Relaxed point defects in Ba8In8O19 (Cm)

Each is one defect in a periodic cell, named by the atoms that it adds and removes. Nearby atoms may have rearranged, and its site needn't be the most stable one. Unless it was free, the lattice is the bulk crystal's, which may come from another functional.

Ba in place of one O atom (Ba25In24O56, charge +4), loosely relaxed in r2SCAN:
105
Lattice="-8.8768 0 8.4967 4.0715 8.296 8.4924 -4.0715 8.296 -8.4924" pbc="T T T"
In -6.325 8.266 -5.6
Ba -4.033 5.899 -4.318
Ba -4.025 10.667 -4.313
In -5.915 8.279 -2.644
O -1.94 6.259 -2.518
O -1.887 10.206 -2.515
In -2.123 3.787 -2.249
O -4.16 12.34 -2.2
In -2.043 12.528 -2.231
O -6.635 6.437 -1.988
O -6.578 10.173 -2.033
In -2.112 8.248 -1.939
In -10.728 8.314 -1.833
O -4.142 8.277 -1.499
Ba -0.329 5.693 -0.192
O -0.907 8.279 -0.194
O -2.215 4.033 -0.078
Ba -8.48 5.979 -0.059
Ba -4.315 5.982 -0.055
Ba -8.385 10.525 -0.13
O -2.075 12.442 -0.073
Ba -0.13 2.084 0.043
O -6.337 4.082 -0.024
O -9.794 8.248 0.011
Ba -4.261 10.582 -0.041
In -1.629 8.292 1.793
O -6.218 10.131 1.813
O -1.896 14.806 1.841
O -1.954 1.789 1.941
O -6.206 6.471 1.854
In -10.371 8.217 1.986
O -8.631 12.272 2.03
In -2.151 12.598 2.048
In -2.17 4 2.072
In -6.442 4.244 2.117
O 0.004 4.211 2.063
O -2.341 6.398 2.069
O -11.185 10.096 2.143
In -6.44 12.364 2.099
O -4.303 12.609 2.114
O -4.309 4.026 2.161
O -8.6 4.263 2.179
O -2.396 10.145 2.168
O 0.014 12.313 2.178
O -11.04 6.318 2.375
In -6.553 8.303 2.705
O 0.288 8.285 2.69
O -8.62 8.303 3.067
Ba -4.157 5.923 4.073
Ba -4.251 10.734 4.077
O -2.18 4.034 4.19
Ba -0.123 6.005 4.187
O -6.541 12.25 4.233
O -2.247 12.583 4.19
Ba -4.406 2.348 4.339
Ba -8.194 2.37 4.333
O -6.457 4.355 4.288
Ba -8.776 5.964 4.282
Ba -8.747 10.621 4.302
Ba -0.517 10.572 4.289
Ba -4.481 14.28 4.312
In -6.138 8.338 5.563
O -2.123 6.416 5.94
In 2.392 8.293 5.949
O -6.445 14.693 6.018
O -2.342 10.2 6.094
O -6.304 1.991 6.239
O -0.147 12.47 6.23
In -2.226 4.126 6.308
O 1.715 6.424 6.348
In -2.311 12.534 6.345
O -8.789 3.919 6.394
O -4.414 4.35 6.426
In -6.565 4.425 6.439
O -7.104 6.621 6.363
In -6.584 12.334 6.379
O -4.455 12.313 6.362
O -8.763 12.594 6.358
In -2.584 8.263 6.646
O -6.961 10.012 6.569
O 1.589 9.988 6.718
O -4.643 8.199 7.114
O -2.201 4.26 8.446
Ba -0.05 6.048 8.387
Ba -8.911 10.814 8.394
Ba -4.164 5.926 8.522
O -1.649 8.191 8.486
Ba -0.238 10.519 8.539
Ba -4.343 10.642 8.471
O -6.648 12.613 8.463
Ba -8.789 14.359 8.525
O -6.644 4.792 8.589
Ba -7.008 8.04 8.601
O -6.429 10.108 10.033
In -6.717 3.921 10.508
In -2.045 8.27 10.512
In -6.671 12.32 10.56
O -2.616 10.221 10.729
O -2.762 6.382 10.834
O -0.275 8.304 11.563
In -6.762 9.178 11.802
O -6.723 4.371 12.577
O -6.774 11.452 12.606
Ba -4.449 5.934 12.779
O -4.652 8.283 15.406

Ba in place of one O atom (Ba25In24O56, charge +3, atomic moments summing to 0.5 μB), loosely relaxed in r2SCAN:
105
Lattice="-8.8768 0 8.4967 4.0715 8.296 8.4924 -4.0715 8.296 -8.4924" pbc="T T T"
In -6.323 8.28 -5.602
Ba -3.977 5.886 -4.31
Ba -4.031 10.662 -4.278
In -5.946 8.272 -2.633
O -1.901 6.331 -2.413
O -1.905 10.244 -2.449
In -2.087 3.978 -2.19
O -4.21 4.217 -2.177
O -4.197 12.341 -2.172
In -2.069 12.588 -2.201
O -6.64 6.41 -2.003
O -6.623 10.16 -2.019
In -10.761 8.303 -1.862
In -2.136 8.292 -1.874
O -4.175 8.294 -1.477
O -0.9 8.302 -0.157
Ba -0.193 5.715 -0.109
Ba -8.486 5.977 -0.099
Ba -8.445 10.57 -0.128
Ba -0.131 10.879 -0.085
O -2.121 12.477 -0.055
Ba -0.059 2.141 0.015
O -2.147 4.094 -0.045
Ba -4.321 5.984 -0.049
O -9.781 8.284 -0.031
Ba -4.293 10.596 -0.04
O -6.22 6.465 1.82
In -1.653 8.274 1.82
O -6.245 10.128 1.785
O -1.936 1.782 1.896
In -10.367 8.246 1.946
O -1.909 14.805 1.865
O -4.312 4 2.141
In -2.165 3.994 2.083
In -6.446 4.227 2.106
O 0.013 4.23 2.117
O -8.597 4.291 2.117
O -2.385 6.391 2.097
O -2.355 10.163 2.117
O -8.637 12.297 2.1
O 0.007 12.335 2.13
In -6.446 12.356 2.105
O -4.303 12.575 2.127
In -2.15 12.599 2.074
O -11.179 10.103 2.206
O -11.092 6.375 2.26
O 0.23 8.188 2.728
In -6.57 8.299 2.663
O -8.629 8.304 3.059
Ba -4.185 5.879 4.08
Ba -4.162 10.698 4.076
O -2.195 4.006 4.196
O -6.509 4.34 4.248
Ba -0.172 5.99 4.241
Ba -0.169 10.574 4.211
O -6.516 12.217 4.239
O -2.186 12.567 4.189
Ba -4.47 2.318 4.313
Ba -8.809 5.965 4.295
Ba -8.768 10.607 4.336
Ba -4.451 14.253 4.314
In -6.104 8.297 5.505
In 2.405 8.297 5.924
O -2.156 10.161 5.947
O -2.178 6.396 5.976
O -6.405 14.668 6.043
O -6.394 1.963 6.133
In -2.267 4.109 6.323
In -2.271 12.465 6.324
O -8.762 3.957 6.42
In -6.592 4.314 6.385
O -4.436 4.322 6.394
O 1.644 6.468 6.445
O -7.012 6.588 6.409
O -4.428 12.239 6.365
In -6.574 12.299 6.37
O -8.77 12.605 6.384
O -6.999 9.992 6.49
In -2.549 8.289 6.622
O 1.672 10.102 6.558
O -4.613 8.278 7.054
Ba -0.113 6.057 8.444
Ba -7.049 8.281 8.434
O -2.269 4.271 8.458
O -6.618 4.445 8.538
Ba -4.287 5.941 8.514
O -1.655 8.27 8.485
Ba -0.162 10.523 8.465
O -2.275 12.311 8.461
O -6.635 12.496 8.457
Ba -8.804 14.386 8.548
Ba -4.353 10.633 8.559
O -6.427 10.102 10.357
In -2.07 8.274 10.514
In -6.716 3.927 10.567
In -6.68 12.346 10.568
O -2.7 6.347 10.793
O -2.669 10.205 10.799
O -0.277 8.279 11.538
In -6.569 8.377 11.549
O -6.741 4.366 12.636
Ba -4.397 10.71 12.721
O -6.746 12.215 12.693
Ba -4.401 5.893 12.76
O -4.673 8.267 15.473

In in place of one Ba atom (Ba23In25O57, charge +1), loosely relaxed in r2SCAN:
105
Lattice="-8.8768 0 8.4967 4.0715 8.296 8.4924 -4.0715 8.296 -8.4924" pbc="T T T"
In -6.275 8.312 -5.691
Ba -4.047 10.694 -4.367
Ba -3.97 5.919 -4.313
In -5.961 8.302 -2.67
O -1.82 6.413 -2.463
O -1.866 10.226 -2.484
In -1.997 12.492 -2.18
In -2.013 4.116 -2.143
O -4.159 4.28 -2.123
O -6.654 6.442 -2.01
O -6.614 10.175 -1.988
In -10.835 8.284 -1.872
In -2.156 8.311 -1.796
O -4.206 8.308 -1.494
Ba -8.492 5.994 -0.075
Ba -8.502 10.616 -0.075
O -2.091 12.377 -0.08
O -1.936 4.23 0.004
Ba -4.373 6.035 0.003
O -9.888 8.316 -0.03
O -1.147 8.302 0.044
Ba -4.311 10.575 -0.018
O -6.25 10.129 1.797
O -1.913 14.785 1.822
O -1.799 1.866 1.912
O -6.339 6.452 1.856
In -10.457 8.357 1.963
In -6.437 12.404 2.042
O -4.331 3.964 2.083
In -6.478 4.148 2.052
O -8.645 4.218 2.102
In -2.158 4.219 2.111
O -2.735 6.429 2.119
In -1.686 8.165 2.073
O -8.615 12.332 2.101
O 0.018 12.328 2.087
O -4.268 12.536 2.1
In -2.113 12.491 2.062
O -11.121 6.443 2.234
O -11.149 10.275 2.246
O -2.288 10.117 2.314
O -0.053 4.694 2.543
In -6.58 8.311 2.78
O -8.679 8.349 3.015
O -0.053 7.783 3.406
Ba -4.283 5.911 4.147
Ba -4.186 10.66 4.144
O -2.321 3.949 4.205
O -6.507 4.258 4.191
Ba -8.765 5.978 4.238
Ba -0.1 10.583 4.245
O -6.491 12.297 4.18
O -2.154 12.609 4.19
Ba -4.466 2.304 4.262
Ba -8.759 10.651 4.253
Ba -4.404 14.274 4.253
In 0.015 5.818 4.506
O -1.804 6.403 5.66
In -6.211 8.295 5.749
In 2.379 8.311 5.743
O -2.058 10.204 5.941
O -6.448 1.91 6.028
O -6.375 14.685 5.99
O -0.101 4.156 6.115
O 1.422 6.484 6.147
O -8.746 4.004 6.334
In -2.279 4.121 6.292
In -6.602 4.213 6.341
O -4.415 12.258 6.333
In -6.562 12.382 6.32
In -2.257 12.473 6.325
O -8.739 12.637 6.342
O -4.444 4.341 6.407
O -6.912 6.454 6.434
In -2.301 8.251 6.448
O -6.881 10.134 6.47
O 1.757 10.156 6.474
O -4.358 8.197 6.761
Ba -8.869 2.22 8.438
O -2.213 4.33 8.397
Ba -8.706 6.017 8.384
Ba -0.052 6.029 8.411
O -1.477 8.259 8.352
Ba -8.728 10.6 8.4
Ba -0.073 10.59 8.414
O -2.325 12.281 8.433
O -6.599 12.529 8.444
O -6.715 4.05 8.489
Ba -4.528 6.068 8.486
Ba -4.555 10.505 8.45
Ba -8.771 14.312 8.554
O -6.428 6.511 10.251
In -2.012 8.287 10.363
O -6.701 10.042 10.37
In -6.724 4.307 10.588
In -6.708 12.345 10.561
O -2.679 6.392 10.698
O -2.791 10.136 10.696
In -6.85 8.193 11.363
O -0.231 8.313 11.409
O -6.794 4.486 12.702
Ba -4.408 5.949 12.651
Ba -4.496 10.67 12.662
O -6.758 12.312 12.691
O -4.758 8.2 15.429

In in place of one Ba atom (Ba23In25O57, charge +3), loosely relaxed in r2SCAN:
105
Lattice="-8.8768 0 8.4967 4.0715 8.296 8.4924 -4.0715 8.296 -8.4924" pbc="T T T"
Ba -4.001 5.948 -4.315
Ba -4.069 10.671 -4.336
O -1.882 6.428 -2.465
O -1.924 10.211 -2.472
O -6.716 6.435 -2.157
In -1.993 12.474 -2.173
In -2.018 4.145 -2.137
O -4.178 4.303 -2.129
O -6.695 10.182 -2.143
In -6.156 8.305 -1.981
In -10.843 8.282 -1.863
In -2.149 8.31 -1.763
O -4.221 8.312 -1.379
Ba -8.547 5.937 -0.054
O -9.807 8.317 -0.059
Ba -8.564 10.68 -0.061
O -2.078 12.386 -0.064
O -1.954 4.25 0.023
Ba -4.294 5.978 0.065
O -1.161 8.301 0.073
Ba -4.214 10.616 0.066
O -6.251 10.109 1.74
O -6.332 6.463 1.809
In -10.438 8.357 1.924
O -1.827 14.76 1.883
O -1.719 1.885 1.957
In -6.481 4.17 2.049
In -6.446 12.372 2.035
O -4.323 3.966 2.074
O -8.65 4.219 2.107
In -2.154 4.281 2.138
In -1.67 8.172 2.107
O -8.625 12.328 2.113
O 0.01 12.332 2.101
In -2.106 12.417 2.082
O -4.261 12.528 2.089
O -11.128 6.447 2.21
O -2.725 6.445 2.17
O -11.168 10.267 2.23
O -2.308 10.119 2.316
O -0.059 4.68 2.56
In -6.59 8.308 2.758
O -8.684 8.348 3.012
O -0.037 7.792 3.422
O -2.34 3.916 4.208
O -6.509 4.28 4.183
Ba -4.305 5.934 4.166
Ba -8.785 5.997 4.246
Ba -4.198 10.633 4.167
O -6.481 12.268 4.168
O -2.168 12.616 4.195
Ba -4.441 14.254 4.229
Ba -4.509 2.316 4.257
Ba -8.778 10.633 4.263
Ba -0.066 10.587 4.254
In 0.054 5.821 4.508
O -1.775 6.391 5.698
In -6.207 8.296 5.748
In 2.397 8.313 5.78
O -6.488 1.923 6.047
O -2.019 10.199 5.979
O -6.403 14.673 5.996
O -0.11 4.137 6.128
O 1.453 6.462 6.155
O -8.756 4.047 6.333
In -6.61 4.238 6.329
In -2.286 4.191 6.276
O -4.413 12.26 6.328
In -6.567 12.363 6.308
In -2.264 12.42 6.314
O -8.739 12.596 6.332
O -4.445 4.346 6.398
O -6.901 6.465 6.454
In -2.276 8.244 6.48
O -6.862 10.13 6.487
O 1.767 10.174 6.486
O -4.334 8.198 6.756
Ba -0.116 5.944 8.338
Ba -0.141 10.657 8.342
Ba -8.828 2.277 8.392
O -2.234 4.283 8.382
Ba -8.686 6.036 8.409
O -1.37 8.259 8.371
Ba -8.698 10.581 8.415
O -2.336 12.321 8.422
O -6.598 12.503 8.447
O -6.704 4.076 8.489
Ba -4.558 6.078 8.493
Ba -4.582 10.492 8.463
Ba -8.74 14.261 8.511
O -6.437 6.501 10.282
In -2.012 8.284 10.355
O -6.697 10.052 10.403
In -6.738 4.289 10.603
In 1.689 8.338 10.608
In -6.719 12.361 10.575
O -2.649 6.388 10.696
O -2.759 10.134 10.697
In -6.835 8.196 11.387
O -0.181 8.311 11.422
Ba -4.415 5.927 12.641
O -6.82 4.45 12.714
Ba -4.5 10.691 12.658
O -6.789 12.357 12.701
O -4.764 8.21 15.507

In in place of one Ba atom (Ba23In25O57, charge -1), loosely relaxed in r2SCAN:
105
Lattice="-8.8768 0 8.4967 4.0715 8.296 8.4924 -4.0715 8.296 -8.4924" pbc="T T T"
In -6.282 8.317 -5.678
Ba -3.995 10.83 -4.359
Ba -4.002 5.888 -4.345
In -5.951 8.311 -2.693
O -1.877 6.39 -2.528
O -1.87 10.206 -2.511
In -2.029 4.102 -2.16
In -2.036 12.551 -2.183
O -4.19 4.277 -2.141
O -4.185 12.297 -2.094
O -6.663 6.442 -2.049
O -6.672 10.158 -2.036
In -10.797 8.303 -1.862
In -2.198 8.299 -1.896
O -4.234 8.291 -1.48
Ba -8.477 5.981 -0.082
O -1.194 8.296 -0.078
Ba -8.48 10.613 -0.079
O -2.05 4.275 -0.05
Ba -4.346 6.024 -0.014
O -9.789 8.29 -0.047
Ba -4.297 10.567 -0.009
O -2.045 12.296 -0.044
O -1.931 1.841 1.846
O -6.297 6.456 1.847
O -6.25 10.119 1.848
In -10.422 8.296 1.935
In -1.808 8.277 1.907
O -1.9 14.763 1.899
O -4.318 3.99 2.098
In -6.469 4.162 2.062
In -2.135 4.19 2.072
O -8.629 4.259 2.113
O 0.01 4.339 2.088
O -2.665 6.439 2.121
O -8.607 12.311 2.095
O 0.015 12.277 2.11
In -6.453 12.407 2.058
In -2.136 12.469 2.06
O -4.302 12.596 2.107
O -11.114 6.4 2.231
O -11.148 10.18 2.199
O -2.515 10.173 2.215
In -6.564 8.292 2.802
O -8.659 8.295 3.021
O -0.065 8.27 2.98
Ba -4.261 5.906 4.149
Ba -4.244 10.678 4.148
O -2.244 4.013 4.186
O -6.509 4.277 4.191
O -6.489 12.301 4.193
O -10.701 12.538 4.194
O -2.188 12.569 4.189
Ba -4.431 2.328 4.265
Ba -8.764 5.958 4.259
Ba -8.768 10.624 4.266
Ba -0.107 10.59 4.258
Ba -4.424 14.269 4.265
In -0.269 6.164 4.399
In 2.401 8.241 5.829
In -6.218 8.288 5.785
O -2.099 6.393 5.917
O -6.398 1.914 5.992
O -2.106 10.202 5.96
O -6.402 14.687 5.996
In -2.257 4.124 6.315
In -6.59 4.196 6.33
In -6.582 12.382 6.332
In -2.272 12.464 6.325
O -8.75 4.002 6.354
O -4.432 4.314 6.357
O -6.922 6.443 6.444
O -4.43 12.278 6.353
O -8.725 12.576 6.368
O -6.9 10.131 6.469
O 1.72 10.131 6.453
In -2.409 8.294 6.581
O 1.924 6.431 6.714
O -4.455 8.284 6.937
O -2.294 4.286 8.437
Ba -8.703 6.023 8.424
Ba -0.063 6.003 8.407
O -1.448 8.289 8.42
Ba -8.741 10.59 8.399
Ba -0.059 10.589 8.424
O -2.311 12.294 8.44
Ba -8.862 2.285 8.508
O -6.61 4.052 8.451
Ba -4.528 6.039 8.484
Ba -4.573 10.528 8.504
O -6.592 12.519 8.454
Ba -8.865 14.333 8.491
O -6.416 6.497 10.286
In -2.014 8.291 10.416
O -6.5 10.073 10.417
In -6.708 4.272 10.575
In -6.708 12.366 10.562
O -2.727 6.412 10.728
O -2.765 10.158 10.724
In -6.843 8.215 11.367
O -0.243 8.299 11.482
Ba -4.463 5.903 12.663
Ba -4.509 10.653 12.67
O -6.748 12.299 12.694
O -4.687 8.34 15.48

In in place of one O atom (Ba24In25O56, charge +1), loosely relaxed in r2SCAN:
105
Lattice="-8.8768 0 8.4967 4.0715 8.296 8.4924 -4.0715 8.296 -8.4924" pbc="T T T"
In -6.288 8.262 -5.671
Ba -4.045 5.77 -4.336
Ba -4.076 10.784 -4.272
In -5.885 8.207 -2.774
O -1.737 6.282 -2.433
O -6.34 10.232 -2.349
O -1.907 10.369 -2.345
In -2.069 4.111 -2.187
O -4.16 12.429 -2.169
In -2.009 12.599 -2.155
O -4.243 4.312 -2.115
In -2.194 8.3 -2.133
O -6.767 6.509 -1.937
In -10.777 8.359 -1.826
O -4.196 8.257 -1.551
Ba -7.901 10.405 -0.39
O -1.271 8.302 -0.204
Ba -0.334 2.201 -0.126
O -2.089 4.228 -0.058
Ba -4.116 10.582 -0.093
Ba -4.366 6.08 0.003
O -9.827 8.628 0.001
O -2.044 12.418 -0.034
Ba -8.628 6.158 0.146
In -10.378 10.11 1.405
In -1.801 8.303 1.799
O -6.154 10.078 1.801
O -1.873 14.764 1.846
O -6.318 6.484 1.946
O -8.748 11.881 1.942
O -1.941 1.862 1.977
In -2.154 4.198 2.044
In -6.487 12.335 2.049
O -4.318 4.032 2.08
In -6.47 4.183 2.074
O 0.031 4.358 2.093
O -0.017 12.251 2.133
In -2.16 12.502 2.072
O -4.33 12.598 2.132
O -8.611 4.246 2.164
O -10.993 6.267 2.223
O -2.557 6.45 2.181
O -2.474 10.193 2.2
In -6.628 8.335 2.856
O -0.026 8.304 2.871
O -8.733 8.342 2.993
In -10.853 8.065 3.257
Ba -4.354 2.319 4.147
Ba -4.309 5.916 4.143
Ba -4.243 10.688 4.132
O -6.461 4.24 4.215
O -2.181 4.15 4.152
O -6.59 12.337 4.183
O -2.24 12.601 4.213
Ba -8.614 5.862 4.31
Ba -0.167 6.068 4.272
Ba -0.181 10.584 4.268
Ba -4.465 14.276 4.31
Ba -8.74 10.662 4.427
O -6.342 1.857 5.807
In 2.359 8.321 5.759
O -2.188 6.443 5.948
In -6.243 8.272 5.864
O -2.132 10.239 6.004
O -6.389 14.714 6.111
In -2.213 4.236 6.279
O -4.462 12.272 6.313
O -8.725 3.924 6.36
In -6.545 4.012 6.374
O -4.387 4.195 6.385
O 1.666 6.504 6.446
In -6.569 12.413 6.38
In -2.338 12.558 6.366
O -8.723 12.67 6.39
O -6.797 6.327 6.526
O -6.949 10.149 6.481
O 1.674 10.131 6.528
In -2.462 8.341 6.623
O -4.494 8.307 7.016
Ba -8.803 6.023 8.28
O -2.237 4.264 8.426
Ba -4.475 6.011 8.392
O -1.479 8.268 8.436
Ba -8.774 10.6 8.417
Ba -0.213 10.63 8.408
O -6.687 3.611 8.537
Ba -0.046 6.044 8.472
Ba -4.554 10.591 8.495
O -2.361 12.378 8.464
O -6.602 12.562 8.482
Ba -8.77 14.362 8.567
O -6.42 6.582 10.171
O -6.473 10.123 10.316
In -2.067 8.241 10.421
In -6.712 4.542 10.568
In -6.707 12.349 10.598
O -2.843 6.355 10.705
O -2.713 10.156 10.679
In -6.807 8.331 11.268
O -0.259 8.234 11.425
Ba -4.447 10.624 12.622
O -6.673 4.417 12.665
O -6.771 12.176 12.716
Ba -4.401 6.001 12.797
O -4.703 8.282 15.324

In in place of one O atom (Ba24In25O56, charge +3), loosely relaxed in r2SCAN:
105
Lattice="-8.8768 0 8.4967 4.0715 8.296 8.4924 -4.0715 8.296 -8.4924" pbc="T T T"
In -6.156 8.306 -5.656
Ba -3.986 5.919 -4.384
Ba -4.177 10.597 -3.704
In -6.045 8.234 -2.627
O -1.803 6.428 -2.506
O -1.825 10.252 -2.444
In -2.08 4.266 -2.21
O -4.191 4.351 -2.127
In -1.981 12.552 -2.136
O -6.609 10.164 -2.009
O -4.208 12.373 -2.002
O -6.691 6.425 -1.943
In -10.738 8.27 -1.889
In -2.142 8.321 -1.844
O -4.204 8.375 -1.605
O -2.029 4.102 -0.069
Ba -8.504 6.008 -0.028
Ba -4.339 6.059 0.028
O -1.179 8.25 -0.025
O -9.931 8.329 0.01
Ba -8.411 10.556 0.03
O -2.011 12.361 -0.034
Ba -4.294 10.574 0.131
O -1.267 1.773 1.879
In 0.901 2.312 1.879
O -6.214 6.468 1.933
O -6.275 10.151 1.921
O -1.832 14.786 1.874
In -1.792 8.247 1.953
In -10.526 8.276 1.998
O -4.248 3.879 2.102
In -2.112 4.044 2.074
In -6.436 4.154 2.079
O -8.599 4.27 2.118
O 0.026 12.299 2.093
O -8.591 12.408 2.097
In -6.423 12.47 2.112
In -2.108 12.487 2.074
O -4.266 12.588 2.128
O -11.068 6.338 2.226
O -2.446 6.31 2.212
O -2.502 10.139 2.246
O 0.093 4.216 2.257
In -6.596 8.311 2.848
O -0.046 8.235 3.046
O -8.72 8.384 2.969
Ba -4.283 5.875 4.141
O -2.216 3.935 4.246
O -6.468 4.251 4.217
Ba -8.716 5.97 4.223
Ba -0.126 10.63 4.229
Ba -4.234 10.67 4.194
O -6.468 12.344 4.228
O -2.17 12.616 4.2
Ba -4.358 14.301 4.236
Ba -4.478 2.299 4.332
Ba -0.228 5.931 4.341
Ba -8.69 10.685 4.325
In 2.271 8.154 5.552
In -6.275 8.253 5.837
O -6.541 1.919 6.021
O -2.242 6.362 5.989
O -2.03 10.24 6.013
O -6.232 14.67 6.042
O -8.767 4.035 6.299
O 1.661 10.018 6.321
In -2.275 12.513 6.332
In -6.619 4.132 6.389
In -2.335 4.141 6.411
O 1.622 6.417 6.43
O -6.943 10.139 6.448
O -4.397 12.256 6.367
In -6.527 12.364 6.364
O -8.706 12.644 6.361
O -4.508 4.24 6.536
In -2.418 8.323 6.531
O -6.847 6.344 6.569
O -4.46 8.367 6.859
Ba -9.237 1.969 7.735
Ba -0.194 10.599 8.314
Ba -8.776 5.943 8.377
Ba -4.351 6.183 8.405
O -1.532 8.26 8.397
Ba -8.719 10.576 8.421
O -2.287 4.307 8.502
Ba -0.04 6.044 8.481
Ba -4.53 10.542 8.489
O -2.265 12.351 8.461
O -6.596 12.554 8.452
Ba -8.804 14.323 8.513
O -6.927 3.547 8.794
O -6.507 6.67 9.999
O -6.499 10.142 10.332
In -1.955 8.333 10.416
In -6.516 4.707 10.634
In -6.691 12.385 10.558
O -2.729 10.185 10.712
O -2.625 6.454 10.82
In -6.851 8.32 11.22
O -0.097 8.429 11.322
Ba -4.505 10.66 12.565
O -6.75 4.237 12.67
O -6.743 12.312 12.694
Ba -4.26 6.038 12.841
O -4.677 8.045 14.931

In in place of one O atom (Ba24In25O56, charge +5), loosely relaxed in r2SCAN:
105
Lattice="-8.8768 0 8.4967 4.0715 8.296 8.4924 -4.0715 8.296 -8.4924" pbc="T T T"
Ba -4.03 5.968 -4.331
Ba -4.181 10.658 -4.228
O -1.955 10.291 -2.649
O -1.84 6.437 -2.531
O -6.642 10.157 -2.327
In -2.061 4.089 -2.214
O -4.195 4.314 -2.166
O -6.714 6.403 -2.178
In -2.031 12.559 -2.23
In -6.159 8.269 -2.097
O -4.194 12.328 -2.145
In -2.163 8.373 -1.99
In -10.791 8.292 -1.87
O -4.205 8.322 -1.571
Ba -8.401 10.541 -0.153
Ba -0.054 2.285 -0.106
O -2.039 4.288 -0.058
Ba -8.501 5.949 -0.091
O -9.754 8.298 -0.069
O -1.26 8.367 -0.129
O -2.037 12.371 -0.077
Ba -4.253 6.036 0.033
O -6.347 12.408 -0.043
Ba -4.123 10.567 0.051
O -6.233 6.491 1.837
O -6.139 10.059 1.793
In -10.363 8.22 1.903
In -1.676 8.276 1.892
O -1.841 14.792 1.939
O -1.843 1.948 1.975
In -6.442 4.243 2.045
O 0.127 4.61 2.025
O -4.274 4.068 2.088
O -8.604 4.316 2.102
In -2.118 4.3 2.065
O -8.604 12.118 2.125
In -6.417 12.272 2.067
In -2.101 12.439 2.059
O 0.009 12.351 2.114
O -4.252 12.523 2.093
O -11.123 6.38 2.243
O -2.513 6.478 2.297
O -11.433 9.94 2.253
O -2.312 10.161 2.289
In -6.532 8.297 2.81
O 0.19 8.009 2.856
O -8.64 8.35 3.004
Ba -4.456 2.349 4.178
O -2.154 4.113 4.194
O -6.479 4.293 4.186
Ba -4.32 5.911 4.184
Ba -8.733 5.98 4.201
Ba -4.184 10.649 4.157
Ba -0.159 10.633 4.243
O -6.471 12.288 4.182
O -2.155 12.566 4.19
Ba -4.415 14.232 4.222
Ba -8.622 10.569 4.403
Ba -0.435 6.133 4.657
In -6.153 8.304 5.878
In 2.419 8.316 5.937
O -6.412 1.907 5.989
O -2.07 10.172 6.005
O -6.402 14.688 5.96
O -8.748 4.037 6.32
In -2.296 4.1 6.347
In -6.564 4.152 6.336
O -2.318 6.365 6.296
O -4.408 12.284 6.334
In -6.553 12.406 6.327
In -2.269 12.422 6.314
O -8.772 12.606 6.283
O -4.419 4.198 6.361
O -6.79 6.391 6.462
O 1.637 6.485 6.452
O -6.896 10.165 6.484
O 1.742 10.166 6.529
In -2.454 8.35 6.806
O -4.483 8.321 7.17
Ba -8.875 6.047 8.037
Ba -4.468 5.94 8.419
Ba -0.163 5.907 8.447
Ba -8.701 10.627 8.428
Ba -0.152 10.703 8.382
O -2.285 12.397 8.425
O -6.626 12.606 8.427
O -6.598 3.988 8.487
O -1.236 8.314 8.493
Ba -4.574 10.611 8.526
Ba -8.823 14.294 8.479
O -6.577 10.26 10.296
In -2.035 8.282 10.415
In -6.609 3.551 10.537
O -2.704 6.36 10.617
In 1.603 8.363 10.591
In -6.702 12.474 10.568
O -2.695 10.182 10.691
In -7.311 6.167 10.824
O -0.217 8.287 11.502
In -6.622 8.671 11.508
O -6.841 4.605 12.479
Ba -4.334 5.915 12.67
Ba -4.382 10.76 12.66
O -6.778 12.28 12.684
O -4.691 8.28 15.522

In in place of one O atom (Ba24In25O56, charge -1), loosely relaxed in r2SCAN:
105
Lattice="-8.8768 0 8.4967 4.0715 8.296 8.4924 -4.0715 8.296 -8.4924" pbc="T T T"
In -6.142 8.283 -5.659
Ba -4.022 10.811 -4.26
Ba -4.153 5.632 -4.23
In -5.863 8.275 -2.697
O -1.87 6.115 -2.295
O -1.879 10.421 -2.316
In -2.056 3.992 -2.168
In -2.185 8.262 -2.181
O -6.446 10.254 -2.192
O -4.166 12.448 -2.154
In -1.992 12.601 -2.154
O -4.262 4.154 -2.079
O -6.641 6.433 -2.015
In -10.752 8.365 -1.889
O -4.179 8.287 -1.461
Ba -8.19 10.698 -0.328
O -1.233 8.296 -0.243
Ba -0.17 2.241 -0.06
Ba -4.29 6.032 -0.055
O -9.734 8.482 -0.093
Ba -4.208 10.589 -0.109
O -2.073 4.154 -0.04
O -2.027 12.445 -0.028
Ba -8.553 6.103 0.07
In -10.366 9.592 1.568
In -1.79 8.298 1.748
O -6.272 10.139 1.773
O -1.994 1.871 1.919
O -6.358 6.532 1.866
O -1.898 14.705 1.928
In -2.132 4.15 2.045
O -4.315 4.082 2.105
In -6.471 4.219 2.072
O 0.057 4.26 2.058
O -2.494 6.422 2.133
O -8.552 12.382 2.09
In -6.435 12.437 2.052
In -2.161 12.427 2.066
O -4.31 12.597 2.109
O -8.619 4.212 2.158
O -2.558 10.143 2.18
O -0.036 12.146 2.158
O -11.007 6.112 2.464
O -0.025 8.299 2.847
In -6.771 8.371 2.768
O -8.927 8.462 2.858
In -11.257 7.958 3.411
O -2.142 4.12 4.146
Ba -4.271 5.994 4.084
Ba -4.305 10.675 4.145
Ba -4.315 2.355 4.18
O -6.485 4.339 4.184
Ba -0.083 6.027 4.186
O -6.497 12.333 4.212
O -2.273 12.484 4.215
Ba -8.798 5.907 4.277
Ba -0.217 10.48 4.302
Ba -4.395 14.293 4.279
Ba -8.737 10.709 4.402
O -2.104 6.486 5.828
In -6.326 8.314 5.786
In 2.431 8.313 5.776
O -6.297 1.924 5.86
O -2.209 10.213 6.004
O -6.343 14.739 6.017
O -8.72 3.888 6.319
In -6.558 4.186 6.293
In -2.213 4.288 6.274
O -4.375 4.372 6.287
O -6.96 6.441 6.431
O 1.689 6.499 6.426
O -4.463 12.299 6.376
In -6.574 12.479 6.373
In -2.343 12.466 6.38
O -8.706 12.732 6.381
O -6.936 10.2 6.459
In -2.484 8.307 6.612
O 1.687 10.059 6.614
O -4.536 8.294 6.898
Ba -8.806 5.987 8.297
Ba -8.791 10.597 8.35
O -6.538 4.069 8.38
O -2.252 4.382 8.408
O -1.507 8.27 8.429
Ba -4.544 6.084 8.47
Ba -0.013 6.064 8.462
Ba -4.553 10.574 8.469
Ba -0.157 10.588 8.484
O -2.349 12.349 8.479
O -6.625 12.597 8.498
Ba -8.757 14.387 8.649
O -6.445 10.071 10.247
O -6.452 6.51 10.321
In -6.639 4.31 10.498
In -1.964 8.302 10.455
In -6.724 12.272 10.621
O -2.642 10.203 10.701
O -2.715 6.447 10.76
In -6.8 8.324 11.272
O -0.148 8.286 11.441
O -6.704 4.321 12.65
Ba -4.399 10.628 12.63
Ba -4.435 5.962 12.665
O -6.802 11.977 12.733
O -4.663 8.306 15.399
